Relaxed point defects in GaLaSe2 (R-3m)

Each is one defect in a periodic cell, named by the atoms that it adds and removes. Nearby atoms may have rearranged, and its site needn't be the most stable one. Unless it was free, the lattice is the bulk crystal's, which may come from another functional.

One interstitial Ga atom (Ga13La12Se24, charge -2, atomic moments summing to 0.5 μB), loosely relaxed in r2SCAN+rVV10:
49
Lattice="-8.6811 2.506 -7.1283 -2.1703 -8.7711 -7.1283 -10.8514 1.253 7.1283" pbc="T T T"
La -10.887 -3.671 -10.657
Se -6.749 -6.046 -9.069
Se -10.855 -6.192 -8.98
Se -8.645 -2.507 -9.001
Se -13.056 -2.421 -8.959
Ga -4.342 -6.27 -7.484
Ga -17.317 -5.008 -7.152
Ga -8.74 -4.904 -7.207
Ga -10.845 -1.211 -7.096
Ga -13.083 -5.006 -7.001
Ga -8.747 2.453 -7.006
Ga -4.32 -3.901 -6.467
Se -8.658 -7.472 -5.265
Se -19.668 -3.784 -5.259
Se -15.17 -3.829 -5.163
Se -6.858 -3.768 -5.243
Se -10.867 -3.698 -5.245
Se -12.945 0.12 -5.243
Se -8.768 0.068 -5.16
Se -4.314 -7.645 -5.104
La -4.342 -2.55 -3.739
La -17.434 -2.446 -3.736
La -10.791 -6.188 -3.562
La -6.453 -6.18 -3.599
La -13.022 -2.444 -3.632
La -15.163 1.33 -3.583
La -8.716 -2.449 -3.484
La -6.55 1.276 -3.543
La -10.874 1.257 -3.363
La -15.178 -6.201 -3.255
Se -15.262 -1.235 -2.096
Se -8.59 -4.972 -1.856
Se -12.769 -4.815 -1.873
Se -2.255 -1.358 -1.857
Se -6.46 -1.274 -1.893
Se -10.932 -1.278 -1.816
Se -17.238 2.615 -1.84
Se -13.081 2.621 -1.85
Ga -6.45 -3.674 -0.127
Ga -10.821 -3.663 -0.022
Ga -4.219 -0.035 -0.041
Ga -16.941 -0.186 0.139
Ga -13.448 -0.215 0.196
Ga -8.721 0.074 0.176
Se -8.675 -2.325 1.903
Se -12.649 -2.507 1.956
Se -10.861 1.336 2.046
Se -15.117 1.414 2.006
La -10.793 -1.177 3.735

One interstitial Se atom (Ga12La12Se25, charge +2), loosely relaxed in r2SCAN+rVV10:
49
Lattice="-8.6811 2.506 -7.1283 -2.1703 -8.7711 -7.1283 -10.8514 1.253 7.1283" pbc="T T T"
Ga -10.935 -6.229 -13.985
La -10.891 -3.686 -10.448
Se -8.65 -2.194 -9.089
Se -6.311 -6.267 -8.893
Se -12.764 -5.327 -8.846
Se -9.657 -5.721 -8.162
Ga -10.915 -0.947 -7.448
Ga -17.531 -4.981 -7.078
Ga -7.683 -5.742 -6.844
Ga -11.666 -5.565 -6.794
Se -6.621 -4.084 -5.44
Se -11.003 -3.798 -5.321
Se -15.364 -3.67 -5.332
Se -13.09 -0.025 -5.338
Se -4.367 -7.511 -5.222
Se -8.466 -7.367 -5.18
Se -19.719 -3.771 -5.104
Se -8.75 0.25 -5.063
La -4.368 -2.411 -4.006
La -15.362 1.22 -3.853
La -15.155 -6.172 -3.772
La -8.73 -2.472 -3.806
La -13.187 -2.504 -3.654
La -17.482 -2.465 -3.606
La -11.106 1.218 -3.559
La -6.529 1.291 -3.435
La -10.77 -6.21 -3.321
La -6.359 -6.348 -3.146
Se -2.267 -1.191 -2.206
Se -6.55 -1.368 -2.119
Se -13.101 -4.983 -1.986
Se -8.616 -4.793 -1.953
Se -4.313 -4.442 -1.974
Se -10.91 -1.357 -2
Se -15.329 -1.174 -1.989
Se -17.474 2.421 -2.046
Se -13.627 2.256 -1.87
Ga -13.35 0.054 -0.289
Ga -17.473 0.187 -0.317
Ga -6.517 -3.681 -0.165
Ga -8.706 -0.344 -0.241
Ga -4.125 -0.187 -0.151
Ga -14.952 -3.926 0.03
Ga -10.966 -3.806 -0.017
Se -8.872 -2.576 1.646
Se -10.598 1.502 1.685
Se -13.004 -2.673 1.824
Se -15.322 1.58 1.843
La -10.919 -1.174 3.309

One interstitial Se atom (Ga12La12Se25, charge +4), loosely relaxed in r2SCAN+rVV10:
49
Lattice="-8.6811 2.506 -7.1283 -2.1703 -8.7711 -7.1283 -10.8514 1.253 7.1283" pbc="T T T"
La -10.834 -3.726 -10.566
Se -11.112 -6.163 -8.992
Se -8.747 -2.364 -8.993
Se -12.99 -2.34 -9.05
Se -6.107 -6.115 -8.695
Ga -4.086 -5.948 -7.399
Ga -10.91 -1.155 -7.304
Ga -12.941 -4.977 -7.088
Ga -8.715 -4.931 -6.867
Ga -6.569 -1.057 -6.933
Ga -17.464 -4.913 -6.836
Se -4.338 -7.354 -5.372
Se -13.076 0.077 -5.253
Se -10.798 -3.808 -5.195
Se -6.718 -3.804 -5.186
Se -15.349 -3.7 -5.169
Se -8.671 -7.423 -5.125
Se -8.505 0.139 -5.091
Se -19.431 -3.722 -4.99
La -13.055 -2.516 -3.793
La -4.385 -2.404 -3.766
La -15.214 -6.304 -3.721
La -10.844 1.308 -3.726
La -15.193 1.324 -3.569
La -8.688 -2.445 -3.51
La -10.803 -6.222 -3.431
La -6.532 -6.14 -3.438
La -17.327 -2.388 -3.373
La -6.531 1.341 -3.166
Se -6.449 -1.335 -1.853
Se -2.244 -1.25 -1.932
Se -10.985 -1.148 -1.945
Se -13.115 -4.992 -1.834
Se -8.685 -4.901 -1.785
Se -14.964 -1.178 -1.77
Se -17.322 2.526 -1.791
Se -12.974 2.252 -1.641
Ga -12.958 -0.082 -1.001
Ga -4.361 -0.187 -0.062
Ga -6.503 -3.681 -0.023
Ga -10.682 -3.815 0.138
Ga -8.655 0.072 0.213
Ga -19.283 3.649 0.161
Se -12.691 -0.927 1.297
Se -13.904 -3.076 1.359
Se -10.721 1.354 1.876
Se -8.673 -2.472 1.977
Se -15.464 1.536 2.008
La -10.764 -1.129 3.693

One interstitial Se atom (Ga12La12Se25, charge -2), loosely relaxed in r2SCAN+rVV10:
49
Lattice="-8.6811 2.506 -7.1283 -2.1703 -8.7711 -7.1283 -10.8514 1.253 7.1283" pbc="T T T"
Se -12.958 -5.586 -12.214
La -10.967 -3.604 -11.016
Se -10.832 -6.001 -9.051
Se -6.74 -6.021 -9.067
Se -15.211 -5.934 -9.078
Se -8.747 -2.515 -9.092
Se -13.058 -2.433 -9.112
Ga -4.406 -6.884 -7.39
Ga -8.781 -4.796 -7.285
Ga -17.236 -4.907 -7.227
Ga -13.046 -4.777 -7.21
Ga -6.576 -1.309 -7.149
Ga -10.919 -1.207 -6.964
Ga -8.57 2.297 -6.911
Se -4.28 -4.94 -5.912
Se -8.713 -7.49 -5.347
Se -19.612 -3.808 -5.312
Se -7.003 -3.364 -5.296
Se -10.926 -3.563 -5.173
Se -15.188 -3.768 -5.141
Se -12.941 0.049 -5.14
Se -8.797 0.053 -5.03
La -6.375 -6.113 -4.015
La -4.338 -2.576 -3.967
La -17.41 -2.387 -3.679
La -10.774 -6.117 -3.613
La -13.13 -2.451 -3.466
La -6.543 1.297 -3.519
La -15.12 1.368 -3.531
La -15.228 -6.19 -3.301
La -8.771 -2.413 -3.331
La -10.868 1.201 -3.111
Se -8.489 -5.037 -1.989
Se -2.375 -1.376 -1.951
Se -6.367 -1.306 -1.92
Se -15.344 -1.133 -1.9
Se -12.811 -4.902 -1.843
Se -17.125 2.761 -1.841
Se -11.025 -1.36 -1.669
Ga -6.419 -3.782 -0.213
Ga -4.319 -0.297 -0.108
Ga -10.868 -3.672 0.021
Ga -12.899 0.14 0.274
Ga -8.683 0.06 0.279
Se -12.469 -2.1 1.915
Se -15.151 1.394 1.939
Se -8.648 -2.255 1.95
Se -10.854 1.37 2.046
La -10.729 -1.076 3.892

One interstitial Se atom (Ga12La12Se25, charge -4), loosely relaxed in r2SCAN+rVV10:
49
Lattice="-8.6811 2.506 -7.1283 -2.1703 -8.7711 -7.1283 -10.8514 1.253 7.1283" pbc="T T T"
Se -13.024 -5.6 -12.276
La -10.917 -3.684 -11.099
Se -13.016 -2.475 -9.251
Se -10.885 -6.068 -9.091
Se -15.175 -5.945 -9.043
Se -8.765 -2.583 -9.021
Se -7.003 -6.316 -8.901
Ga -2.93 -8.45 -7.48
Ga -13.038 -4.735 -7.359
Ga -8.927 -4.857 -7.262
Ga -17.285 -4.852 -7.243
Ga -6.729 -1.248 -7.07
Ga -15.085 -1.282 -6.967
Ga -10.952 -1.219 -6.723
Se -4.26 -4.952 -5.946
Se -8.647 -7.573 -5.372
Se -7.062 -3.414 -5.326
Se -19.362 -3.66 -5.193
Se -15.188 -3.666 -5.205
Se -11.022 -3.543 -5.063
Se -12.997 -0.153 -5.012
Se -8.928 -0.086 -5.013
La -6.359 -6.16 -4.059
La -4.368 -2.57 -4.042
La -10.702 -6.169 -3.666
La -6.638 1.263 -3.707
La -15.084 1.329 -3.484
La -15.201 -6.196 -3.438
La -17.254 -2.554 -3.283
La -8.79 -2.476 -3.255
La -13.227 -2.593 -3.174
La -10.911 1.158 -3.175
Se -2.444 -1.368 -2.091
Se -8.41 -5.129 -2.014
Se -6.412 -1.247 -2.014
Se -17.077 2.746 -1.884
Se -12.397 -4.964 -1.675
Se -11.015 -1.333 -1.584
Se -15.281 -0.951 -1.638
Ga -15.125 -4.677 -1.025
Ga -4.189 0.036 -0.24
Ga -10.602 -3.724 0.18
Ga -8.512 -0.08 0.218
Ga -12.85 0.081 0.238
Se -12.378 -2.181 1.934
Se -15.194 1.405 1.872
Se -8.552 -2.457 2.097
Se -10.791 1.31 2.069
La -10.701 -1.118 3.988

One interstitial Se atom (Ga12La12Se25, charge +3, atomic moments summing to 0.7 μB), relaxed in r2SCAN+rVV10:
49
Lattice="-8.6811 2.506 -7.1283 -2.1703 -8.7711 -7.1283 -10.8514 1.253 7.1283" pbc="T T T"
La -10.882 -3.733 -10.759
Se -12.931 -2.313 -9.128
Se -8.84 -2.322 -9.13
Se -11.093 -6.092 -9.012
Se -6.116 -6.202 -8.754
Ga -10.879 -1.181 -7.409
Ga -4.159 -6.031 -7.316
Ga -12.822 -4.924 -7.066
Ga -8.601 2.263 -7.085
Ga -6.605 -1.033 -6.939
Ga -8.707 -4.959 -6.788
Ga -17.488 -4.888 -6.793
Se -4.496 -7.564 -5.357
Se -6.736 -3.855 -5.161
Se -15.365 -3.684 -5.161
Se -13.062 0.045 -5.201
Se -10.774 -3.802 -5.118
Se -8.525 0.135 -5.072
Se -8.66 -7.4 -5.049
Se -19.396 -3.73 -4.988
La -4.371 -2.439 -3.897
La -15.19 -6.368 -3.846
La -13.067 -2.552 -3.724
La -10.834 1.255 -3.64
La -8.659 -2.432 -3.488
La -15.189 1.317 -3.545
La -6.508 -6.164 -3.378
La -10.756 -6.191 -3.262
La -17.345 -2.392 -3.333
La -6.531 1.35 -3.141
Se -2.205 -1.267 -1.987
Se -13.203 -5.089 -1.856
Se -6.389 -1.357 -1.911
Se -10.993 -1.208 -1.866
Se -14.973 -1.152 -1.778
Se -17.371 2.467 -1.773
Se -8.595 -4.826 -1.708
Se -12.973 2.264 -1.629
Ga -12.955 -0.071 -0.934
Ga -4.352 -0.27 -0.051
Ga -6.453 -3.659 -0.034
Ga -10.742 -3.793 0.191
Ga -8.6 0.208 0.258
Se -13.917 -3.138 1.194
Se -12.764 -0.554 1.405
Se -8.629 -2.485 1.95
Se -10.477 1.566 1.894
Se -15.563 1.579 1.983
La -10.74 -1.096 3.555

La in place of one Ga atom (Ga11La13Se24, charge -2), loosely relaxed in r2SCAN+rVV10:
48
Lattice="-8.6811 2.506 -7.1283 -2.1703 -8.7711 -7.1283 -10.8514 1.253 7.1283" pbc="T T T"
La -10.834 -3.757 -10.749
Se -10.825 -6.252 -9.045
Se -6.522 -6.259 -8.969
Se -13.021 -2.524 -9.019
Se -8.674 -2.531 -8.974
Ga -8.689 -5.008 -7.227
Ga -10.943 -1.343 -7.161
Ga -17.228 -4.991 -7.093
Ga -13.024 -5.003 -7.131
Ga -4.398 -4.926 -7.132
Ga -6.46 -1.341 -7.127
Se -19.521 -3.747 -5.391
Se -4.352 -7.573 -5.339
Se -6.492 -3.748 -5.266
Se -8.735 0.018 -5.338
Se -8.708 -7.559 -5.232
Se -15.178 -3.767 -5.242
Se -10.896 -3.765 -5.233
Se -13.068 -0.033 -5.213
La -10.826 -6.253 -3.58
La -6.487 -6.259 -3.61
La -17.422 -2.547 -3.598
La -8.663 -2.488 -3.612
La -10.878 1.24 -3.551
La -6.499 1.274 -3.625
La -15.211 -6.286 -3.517
La -13.042 -2.528 -3.52
La -4.277 -2.471 -3.533
La -15.215 1.242 -3.52
Se -8.631 -4.984 -1.916
Se -15.212 -1.268 -1.865
Se -10.81 -1.248 -1.899
Se -6.524 -1.248 -1.893
Se -12.996 2.542 -1.895
Se -12.971 -5.034 -1.795
Se -17.35 2.559 -1.791
Se -2.184 -1.262 -1.739
Ga -6.515 -3.759 -0.002
Ga -10.777 -3.662 0.034
Ga -8.676 -0.021 0.003
Ga -4.473 -0.016 -0.045
Ga -13.017 -0.003 0.088
Se -13.024 -2.491 1.844
Se -15.184 1.239 1.838
Se -8.683 -2.49 1.889
Se -10.878 1.233 1.912
La -10.872 -1.258 3.624
La -10.851 1.253 7.127

La in place of one Ga atom (Ga11La13Se24, charge +1, atomic moments summing to 0.4 μB), loosely relaxed in r2SCAN+rVV10:
48
Lattice="-8.6811 2.506 -7.1283 -2.1703 -8.7711 -7.1283 -10.8514 1.253 7.1283" pbc="T T T"
La -10.853 -3.743 -10.694
Se -10.827 -6.254 -9.024
Se -6.52 -6.244 -9.027
Se -13.036 -2.542 -9.02
Se -8.668 -2.539 -9.021
Ga -17.27 -5.003 -7.151
Ga -8.682 -5.02 -7.219
Ga -13.024 -5.016 -7.134
Ga -4.394 -4.932 -7.131
Ga -6.456 -1.356 -7.131
Ga -15.192 -1.263 -7.129
Ga -10.915 -1.34 -7.122
La -8.682 2.495 -7.131
Se -8.673 -7.577 -5.25
Se -4.315 -7.604 -5.298
Se -19.575 -3.819 -5.317
Se -8.713 0.061 -5.287
Se -15.159 -3.765 -5.236
Se -10.881 -3.74 -5.245
Se -6.463 -3.742 -5.24
Se -13.033 -0.022 -5.195
La -10.822 -6.262 -3.657
La -15.223 -6.259 -3.603
La -6.505 -6.271 -3.606
La -17.383 -2.522 -3.618
La -8.673 -2.528 -3.605
La -13.029 -2.507 -3.533
La -4.316 -2.521 -3.517
La -15.195 1.235 -3.529
La -10.882 1.228 -3.48
La -6.479 1.225 -3.533
Se -8.67 -5.014 -1.942
Se -15.241 -1.294 -1.895
Se -10.821 -1.296 -1.891
Se -6.544 -1.271 -1.901
Se -13.029 2.544 -1.885
Se -12.99 -5.096 -1.847
Se -2.127 -1.217 -1.82
Se -17.39 2.568 -1.839
Ga -10.784 -3.703 -0.022
Ga -8.679 -0.02 0.002
Ga -4.434 -0.036 0.021
Ga -13.021 -0.014 0.076
Se -13.033 -2.495 1.88
Se -8.666 -2.496 1.887
Se -15.181 1.206 1.893
Se -10.877 1.22 1.887
La -10.853 -1.29 3.554

La in place of one Se atom (Ga12La13Se23, charge +1, atomic moments summing to 0.9 μB), relaxed in r2SCAN+rVV10:
48
Lattice="-8.6811 2.506 -7.1283 -2.1703 -8.7711 -7.1283 -10.8514 1.253 7.1283" pbc="T T T"
La -10.853 -3.809 -10.606
Se -13.171 -2.513 -9.059
Se -6.468 -6.146 -8.986
Se -8.555 -2.534 -8.984
Ga -8.588 -4.955 -8.126
Ga -13.241 -4.896 -8.09
Ga -17.326 -5.023 -7.03
Ga -10.874 -1.098 -6.979
Ga -8.715 2.49 -6.993
La -10.909 -6.293 -6.883
Se -15.189 -3.798 -5.271
Se -6.388 -3.683 -5.325
Se -4.259 -7.607 -5.226
Se -19.602 -3.802 -5.228
Se -12.894 0.077 -5.153
Se -8.72 0.122 -5.218
Se -8.843 -7.516 -5.106
Se -10.929 -3.892 -5.106
La -6.551 -6.226 -3.815
La -8.667 -2.556 -3.807
La -17.342 -2.493 -3.706
La -13.053 -2.512 -3.609
La -4.324 -2.494 -3.582
La -15.216 1.232 -3.608
La -15.192 -6.239 -3.519
La -6.557 1.277 -3.468
La -10.8 1.285 -3.381
La -10.843 -6.26 -3.106
Se -8.502 -4.909 -1.917
Se -10.773 -1.436 -1.919
Se -6.591 -1.38 -1.928
Se -15.198 -1.257 -1.907
Se -13.143 2.672 -1.925
Se -13.137 -4.907 -1.809
Se -2.206 -1.266 -1.825
Se -17.323 2.357 -1.802
Ga -8.691 -0.257 -0.933
Ga -6.591 -3.809 -0.055
Ga -15.143 -3.668 -0.038
Ga -17.252 0.005 -0.026
Ga -10.838 -3.717 0.103
Ga -4.218 -0.09 0.136
Ga -13.019 -0.022 0.183
Se -12.976 -2.531 1.949
Se -8.72 -2.478 1.86
Se -15.201 1.308 1.949
Se -10.812 1.262 2.101
La -10.831 -1.267 3.628

La in place of one Se atom (Ga12La13Se23, charge +3), relaxed in r2SCAN+rVV10:
48
Lattice="-8.6811 2.506 -7.1283 -2.1703 -8.7711 -7.1283 -10.8514 1.253 7.1283" pbc="T T T"
La -10.854 -3.777 -10.629
Se -6.451 -6.088 -9.068
Se -8.5 -2.54 -9.069
Se -13.128 -2.516 -9.047
Ga -8.177 -4.713 -7.51
Ga -13.524 -4.758 -7.387
Ga -17.439 -5.092 -7.107
Ga -10.863 -1.119 -7.062
Ga -8.729 2.474 -6.967
La -10.833 -6.25 -6.913
Se -15.111 -3.838 -5.429
Se -6.526 -3.767 -5.44
Se -4.275 -7.576 -5.192
Se -8.783 -7.507 -5.171
Se -19.629 -3.818 -5.214
Se -10.896 -3.847 -5.168
Se -12.885 0.081 -5.2
Se -8.7 0.091 -5.187
La -17.341 -2.491 -3.818
La -6.54 -6.259 -3.703
La -8.692 -2.533 -3.703
La -4.355 -2.515 -3.653
La -15.184 -6.279 -3.561
La -13.025 -2.494 -3.617
La -15.182 1.246 -3.619
La -6.527 1.261 -3.494
La -10.825 1.271 -3.449
La -10.839 -6.258 -3.188
Se -15.231 -1.276 -2.005
Se -13.13 -4.918 -1.867
Se -8.531 -4.924 -1.896
Se -10.808 -1.366 -1.856
Se -6.57 -1.349 -1.919
Se -2.241 -1.295 -1.927
Se -17.332 2.363 -1.868
Se -13.097 2.603 -1.855
Ga -8.712 -0.557 -0.261
Ga -6.515 -3.764 -0.151
Ga -15.113 -3.719 -0.082
Ga -17.29 0.051 -0.083
Ga -10.958 -3.784 0.016
Ga -13.076 -0.03 0.022
Ga -4.231 -0.071 0.069
Se -8.708 -2.393 1.696
Se -12.982 -2.583 1.923
Se -15.242 1.327 1.925
Se -10.794 1.283 1.976
La -10.861 -1.238 3.566

La in place of one Se atom (Ga12La13Se23, charge +5), loosely relaxed in r2SCAN+rVV10:
48
Lattice="-8.6811 2.506 -7.1283 -2.1703 -8.7711 -7.1283 -10.8514 1.253 7.1283" pbc="T T T"
La -10.845 -3.564 -10.982
Se -6.566 -6.15 -9.131
Se -12.993 -2.584 -9.094
Se -8.61 -2.603 -9.134
Ga -8.129 -4.679 -7.369
Ga -13.54 -4.756 -7.322
Ga -17.311 -5.072 -7.19
Ga -10.866 -1.226 -7.216
Ga -8.807 2.426 -7.016
La -10.811 -6.234 -6.795
Se -15.124 -3.836 -5.468
Se -6.547 -3.776 -5.456
Se -19.601 -3.801 -5.304
Se -12.991 0.022 -5.292
Se -4.269 -7.623 -5.213
Se -8.733 0.117 -5.208
Se -8.878 -7.445 -5.072
Se -10.886 -3.96 -5.065
La -17.365 -2.506 -3.807
La -6.339 1.165 -3.845
La -6.499 -6.256 -3.693
La -8.665 -2.498 -3.689
La -11 1.168 -3.652
La -13.058 -2.523 -3.613
La -4.38 -2.534 -3.611
La -15.229 1.237 -3.612
La -15.145 -6.275 -3.544
La -10.832 -6.252 -2.94
Se -15.253 -1.287 -2.004
Se -6.56 -1.197 -1.965
Se -8.454 -4.879 -1.885
Se -10.803 -1.321 -1.9
Se -2.266 -1.314 -1.914
Se -13.05 2.585 -1.895
Se -13.193 -4.875 -1.832
Se -17.335 2.292 -1.836
Ga -15.182 -3.682 -0.168
Ga -6.474 -3.732 -0.155
Ga -8.725 -0.574 -0.198
Ga -17.289 -0.021 -0.171
Ga -10.88 -3.682 -0.07
Ga -13.019 0.001 -0.084
Ga -4.318 -0.024 -0.081
Se -8.711 -2.402 1.655
Se -13.01 -2.387 1.795
Se -15.082 1.206 1.801
Se -10.697 1.342 2.047
La -10.837 -1.207 3.577

La in place of one Se atom (Ga12La13Se23, charge -1), loosely relaxed in r2SCAN+rVV10:
48
Lattice="-8.6811 2.506 -7.1283 -2.1703 -8.7711 -7.1283 -10.8514 1.253 7.1283" pbc="T T T"
Ga -10.826 -6.251 -14.002
La -10.849 -4.021 -10.331
Se -6.357 -6.051 -9.041
Se -13.221 -2.475 -8.992
Se -8.425 -2.475 -9.042
La -10.85 -6.275 -8.26
Ga -8.295 -4.795 -7.752
Ga -13.42 -4.787 -7.503
Ga -17.538 -5.087 -7.156
Ga -10.815 -1.066 -6.958
Se -15.087 -3.839 -5.376
Se -6.489 -3.753 -5.359
Se -8.66 -7.543 -5.33
Se -10.872 -3.737 -5.342
Se -4.275 -7.555 -5.194
Se -19.643 -3.817 -5.164
Se -12.778 0.146 -5.151
Se -8.679 0.085 -5.196
La -17.329 -2.484 -3.811
La -10.86 -6.271 -3.707
La -6.536 -6.263 -3.703
La -12.987 -2.488 -3.655
La -8.695 -2.53 -3.725
La -15.16 1.274 -3.651
La -15.211 -6.275 -3.589
La -4.357 -2.517 -3.6
La -10.624 1.385 -3.236
La -6.731 1.391 -3.204
Se -12.991 -4.99 -1.989
Se -8.693 -5.012 -1.986
Se -15.197 -1.259 -2.028
Se -17.333 2.518 -1.988
Se -6.592 -1.446 -1.879
Se -2.194 -1.272 -1.948
Se -10.828 -1.426 -1.829
Se -13.157 2.603 -1.813
Ga -8.681 -0.457 -0.426
Ga -6.628 -3.819 -0.205
Ga -10.997 -3.863 -0.039
Ga -15.07 -3.745 -0.01
Ga -17.299 0.104 -0.017
Ga -13.085 -0.009 0.068
Ga -4.166 -0.049 0.191
Se -8.695 -2.378 1.76
Se -10.922 1.223 1.843
Se -13.026 -2.677 2.03
Se -15.337 1.34 2.026
La -10.871 -1.259 3.527

La in place of one Se atom (Ga12La13Se23, charge +2, atomic moments summing to 0.5 μB), relaxed in r2SCAN+rVV10:
48
Lattice="-8.6811 2.506 -7.1283 -2.1703 -8.7711 -7.1283 -10.8514 1.253 7.1283" pbc="T T T"
Ga -10.872 -6.278 -14.071
La -10.893 -3.759 -10.647
Se -13.206 -2.47 -9.096
Se -6.532 -6.205 -8.953
Se -8.634 -2.554 -8.952
Ga -13.216 -4.843 -8.1
Ga -8.233 -4.745 -7.349
Ga -17.262 -4.99 -7.058
Ga -10.874 -1.107 -7.054
La -10.896 -6.285 -6.887
Se -6.544 -3.777 -5.477
Se -4.276 -7.588 -5.255
Se -15.231 -3.798 -5.254
Se -8.713 0.092 -5.258
Se -19.644 -3.824 -5.153
Se -12.882 0.081 -5.158
Se -8.849 -7.495 -5.106
Se -10.916 -3.912 -5.103
La -6.567 -6.268 -3.771
La -8.71 -2.551 -3.769
La -4.349 -2.509 -3.692
La -17.376 -2.514 -3.635
La -13.066 -2.504 -3.637
La -15.215 1.212 -3.644
La -15.195 -6.249 -3.514
La -6.534 1.217 -3.517
La -10.782 1.294 -3.43
La -10.851 -6.267 -3.069
Se -6.572 -1.433 -1.963
Se -8.503 -4.909 -1.897
Se -10.765 -1.399 -1.902
Se -15.198 -1.259 -1.92
Se -2.284 -1.319 -1.892
Se -13.109 2.652 -1.907
Se -13.148 -4.884 -1.829
Se -17.31 2.329 -1.83
Ga -8.63 -0.234 -0.989
Ga -15.101 -3.715 -0.106
Ga -17.277 0.054 -0.108
Ga -6.6 -3.809 -0.018
Ga -10.789 -3.675 0.078
Ga -4.227 -0.092 0.071
Ga -13.019 -0.003 0.158
Se -12.977 -2.539 1.913
Se -8.738 -2.521 1.873
Se -15.199 1.311 1.91
Se -10.802 1.278 2.078
La -10.839 -1.263 3.616

La in place of one Se atom (Ga12La13Se23, charge +4, atomic moments summing to 0.3 μB), loosely relaxed in r2SCAN+rVV10:
48
Lattice="-8.6811 2.506 -7.1283 -2.1703 -8.7711 -7.1283 -10.8514 1.253 7.1283" pbc="T T T"
La -10.852 -3.698 -10.766
Se -6.494 -6.109 -9.11
Se -8.539 -2.565 -9.113
Se -13.078 -2.522 -9.085
Ga -13.547 -4.743 -7.357
Ga -8.139 -4.691 -7.436
Ga -10.858 -1.144 -7.157
Ga -17.399 -5.091 -7.147
Ga -8.761 2.462 -6.988
La -10.829 -6.246 -6.916
Se -15.118 -3.839 -5.466
Se -6.557 -3.784 -5.484
Se -19.621 -3.812 -5.259
Se -12.904 0.07 -5.253
Se -4.269 -7.585 -5.223
Se -8.705 0.102 -5.217
Se -8.845 -7.462 -5.149
Se -10.884 -3.926 -5.148
La -17.344 -2.494 -3.825
La -6.516 -6.253 -3.708
La -8.672 -2.515 -3.707
La -4.375 -2.527 -3.683
La -15.163 -6.266 -3.57
La -13.039 -2.508 -3.639
La -15.2 1.239 -3.637
La -10.884 1.239 -3.559
La -6.46 1.226 -3.63
La -10.843 -6.259 -3.077
Se -15.233 -1.277 -2.03
Se -6.55 -1.3 -1.957
Se -2.264 -1.31 -1.962
Se -13.157 -4.89 -1.87
Se -8.498 -4.904 -1.913
Se -10.806 -1.339 -1.893
Se -17.324 2.328 -1.873
Se -13.073 2.591 -1.891
Ga -15.136 -3.717 -0.153
Ga -6.485 -3.741 -0.201
Ga -8.711 -0.585 -0.226
Ga -17.297 0.035 -0.149
Ga -13.065 -0.025 -0.061
Ga -10.943 -3.742 -0.026
Ga -4.25 -0.062 -0.025
Se -8.71 -2.397 1.662
Se -12.984 -2.539 1.86
Se -15.207 1.305 1.864
Se -10.736 1.318 1.984
La -10.838 -1.225 3.557

Ga in place of one La atom (Ga13La11Se24, charge +2), relaxed in r2SCAN+rVV10:
48
Lattice="-8.6811 2.506 -7.1283 -2.1703 -8.7711 -7.1283 -10.8514 1.253 7.1283" pbc="T T T"
La -10.852 -3.764 -10.688
Se -6.456 -6.358 -9.036
Se -10.922 -6.313 -9.037
Se -12.977 -2.488 -9.015
Se -8.73 -2.414 -9.034
Ga -10.805 -1.292 -7.33
Ga -17.512 -4.879 -7.161
Ga -12.871 -5.14 -7.098
Ga -4.313 -5.084 -6.944
Ga -15.216 -1.267 -6.936
Ga -6.56 -1.22 -6.929
Ga -8.837 -5.101 -6.831
Se -6.542 -3.776 -5.275
Se -13.155 -0.078 -5.251
Se -4.389 -7.429 -5.229
Se -19.462 -3.717 -5.222
Se -15.227 -3.711 -5.215
Se -8.626 -0.099 -5.229
Se -8.941 -7.306 -5.081
Se -10.797 -4.093 -5.076
La -15.166 -6.271 -3.67
La -10.869 1.237 -3.729
Ga -10.853 -6.267 -3.565
La -12.995 -2.555 -3.569
La -4.342 -2.512 -3.576
La -6.514 1.248 -3.566
La -15.223 1.294 -3.568
La -6.528 -6.256 -3.467
La -8.684 -2.536 -3.46
La -17.331 -2.488 -3.41
Se -12.762 -5.223 -2.05
Se -8.941 -5.172 -1.979
Se -15.053 -1.177 -1.883
Se -10.878 -1.198 -1.922
Se -6.47 -1.227 -1.886
Se -2.143 -1.246 -1.871
Se -12.984 2.454 -1.928
Ga -12.862 -7.426 -0.289
Ga -12.987 0.02 -0.207
Ga -4.35 0.05 -0.2
Ga -10.816 -3.964 -0.037
Ga -8.719 0.214 0.044
Se -8.656 -2.563 1.909
Se -13.046 -2.545 1.879
Se -15.236 1.24 1.881
Se -10.584 1.411 1.975
La -10.838 -1.23 3.454
Se -8.729 0.336 5.074

Ga in place of one Se atom (Ga13La12Se23, charge +1, atomic moments summing to 0.9 μB), loosely relaxed in r2SCAN+rVV10:
48
Lattice="-8.6811 2.506 -7.1283 -2.1703 -8.7711 -7.1283 -10.8514 1.253 7.1283" pbc="T T T"
Ga -10.863 -6.273 -14.091
La -10.832 -3.691 -10.701
Se -13.049 -2.411 -9.112
Se -6.444 -6.311 -9.031
Se -8.688 -2.422 -9.036
Ga -10.641 -6.137 -8.485
Ga -10.896 -1.156 -7.299
Ga -12.9 -5.067 -7.136
Ga -17.322 -4.986 -7.095
Ga -8.94 -5.154 -6.703
Se -6.85 -3.952 -5.485
Se -15.203 -3.737 -5.262
Se -4.275 -7.549 -5.179
Se -8.755 -7.446 -5.214
Se -10.83 -3.851 -5.216
Se -19.551 -3.767 -5.217
Se -12.907 0.066 -5.174
Se -8.677 0.077 -5.177
La -4.388 -2.534 -3.803
La -15.178 -6.259 -3.637
La -6.504 -6.289 -3.572
La -13.03 -2.492 -3.604
La -8.701 -2.487 -3.572
La -15.182 1.24 -3.604
La -6.446 1.244 -3.567
La -17.368 -2.511 -3.541
La -10.82 1.274 -3.478
La -10.864 -6.268 -3.382
Se -6.44 -1.324 -1.985
Se -2.291 -1.324 -2.027
Se -13.094 -4.962 -1.889
Se -8.605 -4.966 -1.875
Se -10.858 -1.26 -1.876
Se -15.174 -1.244 -1.909
Se -17.355 2.42 -1.894
Se -13.031 2.507 -1.874
Ga -4.274 -0.086 -0.17
Ga -15.188 -3.863 -0.143
Ga -6.489 -3.739 -0.096
Ga -13.024 0.001 -0.086
Ga -17.454 0.06 -0.144
Ga -10.815 -3.732 0.029
Ga -8.674 0.142 -0.004
Se -12.98 -2.54 1.821
Se -15.206 1.312 1.827
Se -8.667 -2.527 1.869
Se -10.749 1.317 1.866
La -10.84 -1.239 3.486
